Relaxed structures: Pnma SrGd2O4(001) on Cmc21 Sr2Nb2O7(010)

2 cells of SrGd2O4(001) on 3 of Sr2Nb2O7(010), with [010] along [10-1]; the film is strained by +1.0% and −3.1% in the plane and +0.8% along its normal. The learned potential PET-MAD placed the film on the substrate, for up to three pairs of terminations. DFT then relaxed up to 6 Å on each side of the interface, with the rest of the substrate held and the rest of the film rigid, and the same atoms of each slab alone.

The interface (32 Gd, 24 Nb, 148 O and 40 Sr atoms), relaxed in r2SCAN+rVV10:
244
Lattice="3.9609 5.7132 0 -7.9218 5.7132 0 0 0 64" pbc="T T F"
O 0.003 1.044 7.481
O -3.958 6.757 7.481
O 0.003 6.757 7.481
O -3.958 3.892 7.859
O 0.003 3.892 7.859
O -3.958 9.605 7.859
Sr -1.979 2.408 8.17
Sr -5.94 8.121 8.17
Sr -1.979 8.121 8.17
Nb -3.956 5.456 8.753
Nb 0.005 5.456 8.753
Nb -3.956 11.169 8.753
O -5.94 5.666 9.134
O -1.979 5.666 9.134
O 1.982 5.666 9.134
O 0.002 1.749 10.162
O -3.959 7.462 10.162
O 0.002 7.462 10.162
O -3.959 4.607 10.706
O 0.002 4.607 10.706
O -3.959 10.32 10.706
Nb -3.949 2.877 11.617
Nb 0.012 2.877 11.617
Nb -3.949 8.59 11.617
Sr -5.936 5.734 11.769
Sr -1.975 5.734 11.769
Sr 1.986 5.734 11.769
O -1.979 2.993 11.851
O 1.982 2.993 11.851
O -1.979 8.706 11.851
O 0 1.424 12.958
O -3.961 7.137 12.958
O 0 7.137 12.958
O -3.961 4.28 13.374
O 0 4.28 13.374
O -3.961 9.994 13.374
Sr -1.98 2.875 14.543
Sr 1.981 2.875 14.543
O -5.941 5.855 14.469
O -1.98 5.855 14.469
O 1.981 5.855 14.469
Sr -1.98 8.588 14.543
Nb 0 0.006 14.72
Nb -3.961 5.72 14.72
Nb 0 5.72 14.72
O 0 1.74 15.638
O -3.961 7.453 15.638
O 0 7.453 15.638
O -3.961 4.558 16.141
O 0 4.558 16.141
O -3.961 10.271 16.141
O -1.98 2.883 17.193
O 1.981 2.883 17.193
O -1.98 8.596 17.193
Nb 0 2.689 17.495
Nb -3.961 8.402 17.495
Nb 0 8.402 17.495
O 0 1.18 18.507
O -3.961 6.893 18.507
O 0 6.893 18.507
Sr -5.941 5.352 18.663
Sr -1.98 5.352 18.663
Sr 1.981 5.352 18.663
O -3.961 3.9 18.909
O 0 3.899 18.909
O -3.961 9.613 18.909
O -5.941 6.756 20.75
O -1.981 6.756 20.75
O 1.981 6.756 20.75
Sr 0 2.495 20.995
Sr -3.961 8.209 20.995
Sr 0 8.209 20.995
O -1.98 4.036 21.151
O 1.981 4.036 21.151
O -1.98 9.749 21.151
Nb -5.941 5.546 22.163
Nb -1.98 5.546 22.163
Nb 1.981 5.546 22.163
O 0 0.026 22.465
O -3.961 5.739 22.465
O 0 5.739 22.465
O -1.981 1.701 23.518
O -5.941 7.414 23.518
O -1.981 7.414 23.518
O -5.941 4.597 24.02
O -1.98 4.597 24.02
O 1.981 4.597 24.02
Nb -1.98 2.863 24.938
Nb 1.981 2.863 24.938
Nb -1.98 8.576 24.938
Sr 0 0.018 25.115
Sr -3.961 5.731 25.115
Sr 0 5.731 25.115
O -3.961 2.999 25.189
O 0 2.998 25.189
O -3.961 8.712 25.189
O -5.941 7.137 26.284
O -1.98 7.137 26.284
O 1.981 7.137 26.284
O -1.98 4.28 26.7
O 1.981 4.28 26.7
O -1.98 9.994 26.7
O -0.005 5.902 27.749
O -0.005 0.123 27.828
O -3.95 5.849 27.824
Sr -3.966 2.877 27.879
Sr -0.005 2.91 27.937
Sr -3.957 8.624 27.882
Nb 1.967 5.744 28.047
Nb -5.949 5.761 28.018
Nb -1.959 5.752 28.012
O -5.924 7.47 28.946
O -1.982 1.736 28.977
O -2.022 7.437 28.996
O 1.857 4.555 29.445
O -5.867 4.601 29.455
O -1.917 4.583 29.456
O -0.019 8.548 30.452
O -3.925 8.76 30.493
O -0.016 2.735 30.627
Nb -1.994 2.65 30.925
Nb -5.902 8.43 30.88
Nb -1.982 8.455 30.89
Sr -3.882 5.361 31.02
Sr -0.072 5.332 31.747
O -5.644 6.836 31.688
Sr -3.922 11.208 31.737
O 1.886 6.827 31.826
O -2.106 6.928 31.858
O -2.145 3.994 32.184
O 1.929 3.969 32.178
O -1.84 9.732 32.22
O -4.277 10.663 33.986
O -6.506 7.673 34.068
O 0.022 5.229 34.171
O -1.936 2.302 34.577
Sr -4.688 6.399 34.634
Sr -2.572 9.213 34.644
Gd 1.779 3.963 34.785
Gd -1.893 4.399 35.039
Gd -0.233 1.124 35.137
O -4.187 3.925 35.231
O -2.232 6.793 35.249
Gd 0.137 7.227 35.187
O -4.486 8.461 36.228
O -6.376 5.561 36.347
O 2.097 5.729 36.524
O 0.233 2.994 36.561
O -2.167 4.651 37.247
O -0.187 7.507 37.324
Gd -4.444 4.154 37.603
Gd -2.443 6.971 37.619
Gd -6.087 7.504 37.725
Gd -4.127 10.321 37.708
Sr -1.766 2.226 38.177
Sr 0.242 5.031 38.156
O -2.444 9.101 38.548
O -4.409 6.256 38.569
O 0.299 0.708 38.925
O 2.343 3.536 38.983
O -3.658 3.57 39.727
O -1.678 6.426 39.727
O -0.492 3.412 40.151
O 1.488 6.268 40.151
Sr -5.715 5.07 40.518
Sr -3.734 7.927 40.518
Gd -0.449 1.22 41.021
Gd 1.532 4.076 41.021
Gd -2.169 4.643 40.985
Gd -0.189 7.5 40.985
O -6.148 7.543 41.389
O -4.168 10.399 41.389
O -3.804 5.755 42.155
O -1.823 8.611 42.155
O -2.688 2.924 42.543
O -0.708 5.78 42.543
O -0.347 1.134 43.309
O 1.634 3.99 43.309
Gd -4.325 4.032 43.713
Gd -2.344 6.889 43.713
Gd -6.047 7.455 43.677
Gd -4.067 10.312 43.677
Sr -0.779 3.611 44.18
Sr 1.202 6.467 44.18
O -6.002 5.265 44.546
O -4.021 8.121 44.546
O -2.836 5.107 44.972
O -0.855 7.963 44.972
O 1.123 2.252 45.763
O 3.104 5.109 45.763
O -2.04 2.409 46.192
O -0.06 5.265 46.192
Sr -4.739 6.468 46.557
Sr -2.758 9.325 46.557
Gd -0.363 1.175 47.023
Gd 1.617 4.032 47.023
Gd -2.085 4.598 47.059
Gd -0.105 7.454 47.059
O -4.307 3.991 47.428
O -2.327 6.848 47.428
O -6.649 5.779 48.192
O -4.669 8.636 48.192
O 0.158 2.897 48.581
O 2.138 5.754 48.581
O -2.186 4.687 49.346
O -0.206 7.543 49.346
Gd -4.408 4.079 49.715
Gd -2.428 6.935 49.715
Gd -6.13 7.5 49.751
Gd -4.149 10.356 49.751
Sr -1.754 2.21 50.218
Sr 0.227 5.066 50.218
O -4.452 6.269 50.586
O -2.472 9.125 50.586
O 0.302 0.714 51.009
O 2.283 3.57 51.009
O -3.658 3.57 51.802
O -1.678 6.426 51.802
O -0.458 3.401 52.201
O 1.522 6.257 52.201
Sr -5.68 5.034 52.603
Sr -3.699 7.89 52.603
Gd -2.158 4.641 53.019
Gd -0.177 7.498 53.019
Gd -0.45 1.268 53.077
Gd 1.53 4.124 53.077
O -6.138 7.521 53.407
O -4.157 10.378 53.407
O -3.759 5.783 54.173
O -1.779 8.64 54.173
O -2.513 2.755 54.422
O -0.532 5.612 54.422
O -0.238 1.102 55.462
O 1.742 3.958 55.462
Gd -5.797 7.237 55.53
Gd -3.816 10.093 55.53
Gd -4.191 3.938 55.832
Gd -2.21 6.795 55.832
Sr -0.681 3.56 55.96
Sr 1.299 6.416 55.96
O -5.92 5.204 56.228
O -3.94 8.061 56.228
O -2.44 4.841 56.727
O -0.46 7.698 56.727

The strained slab of Pnma SrGd2O4(001) alone (32 Gd, 64 O and 16 Sr atoms), relaxed in r2SCAN+rVV10:
112
Lattice="3.9609 5.7132 0 -7.9218 5.7132 0 0 0 35.84" pbc="T T F"
O -6.285 7.631 6.477
O -4.305 10.487 6.477
O -1.877 2.299 6.886
O 0.104 5.155 6.887
Sr -4.545 6.359 7.272
Sr -2.565 9.215 7.272
Gd -0.15 1.041 7.364
Gd 1.83 3.898 7.363
Gd -1.722 4.309 7.708
Gd 0.258 7.165 7.708
O -4.117 3.912 7.781
O -2.136 6.769 7.781
O -6.389 5.562 8.818
O -4.408 8.419 8.818
O 0.215 2.926 9.022
O 2.196 5.782 9.022
O -2.099 4.623 9.866
O -0.118 7.48 9.866
Gd -4.367 4.106 10.162
Gd -2.387 6.963 10.163
Gd -6.075 7.476 10.226
Gd -4.094 10.332 10.226
Sr -1.683 2.167 10.7
Sr 0.297 5.024 10.7
O -4.377 6.237 11.078
O -2.396 9.094 11.078
O 0.365 0.677 11.482
O 2.346 3.533 11.482
O -3.609 3.547 12.262
O -1.628 6.404 12.262
O -0.443 3.389 12.686
O 1.538 6.246 12.686
Sr -5.665 5.048 13.053
Sr -3.685 7.904 13.053
Gd -2.12 4.621 13.52
Gd -0.139 7.477 13.52
Gd -0.399 1.197 13.557
Gd 1.581 4.054 13.557
O -6.099 7.52 13.925
O -4.119 10.377 13.925
O -3.755 5.732 14.691
O -1.774 8.589 14.691
O -2.639 2.902 15.079
O -0.658 5.758 15.079
O -0.297 1.111 15.844
O 1.683 3.968 15.844
Gd -4.275 4.01 16.248
Gd -2.295 6.867 16.248
Gd -5.998 7.433 16.212
Gd -4.017 10.289 16.212
Sr -0.729 3.588 16.715
Sr 1.251 6.445 16.715
O -5.952 5.242 17.081
O -3.972 8.099 17.081
O -2.786 5.084 17.507
O -0.806 7.941 17.507
O 1.173 2.23 18.298
O 3.153 5.087 18.298
O -1.991 2.386 18.728
O -0.011 5.243 18.728
Sr -4.689 6.446 19.092
Sr -2.709 9.303 19.092
Gd -0.314 1.153 19.559
Gd 1.667 4.01 19.559
Gd -2.036 4.575 19.595
Gd -0.055 7.432 19.595
O -4.258 3.969 19.963
O -2.277 6.825 19.963
O -6.6 5.757 20.727
O -4.62 8.614 20.727
O 0.207 2.875 21.117
O 2.187 5.731 21.117
O -2.137 4.664 21.881
O -0.156 7.521 21.881
Gd -4.359 4.056 22.25
Gd -2.378 6.913 22.25
Gd -6.08 7.477 22.286
Gd -4.1 10.334 22.286
Sr -1.704 2.187 22.753
Sr 0.276 5.044 22.753
O -4.403 6.246 23.121
O -2.423 9.103 23.121
O 0.352 0.691 23.544
O 2.332 3.548 23.544
O -3.609 3.547 24.337
O -1.628 6.404 24.337
O -0.409 3.378 24.736
O 1.571 6.235 24.736
Sr -5.63 5.011 25.138
Sr -3.65 7.868 25.138
Gd -0.401 1.245 25.612
Gd 1.58 4.102 25.612
Gd -2.108 4.619 25.554
Gd -0.128 7.475 25.554
O -6.088 7.499 25.942
O -4.108 10.355 25.942
O -3.71 5.761 26.708
O -1.729 8.617 26.708
O -2.463 2.732 26.957
O -0.483 5.589 26.957
O -0.189 1.079 27.997
O 1.792 3.936 27.997
Gd -5.747 7.214 28.066
Gd -3.767 10.071 28.066
Gd -4.141 3.916 28.367
Gd -2.161 6.772 28.367
Sr -0.632 3.537 28.495
Sr 1.349 6.394 28.495
O -5.871 5.182 28.763
O -3.89 8.038 28.763
O -2.391 4.819 29.262
O -0.41 7.676 29.262
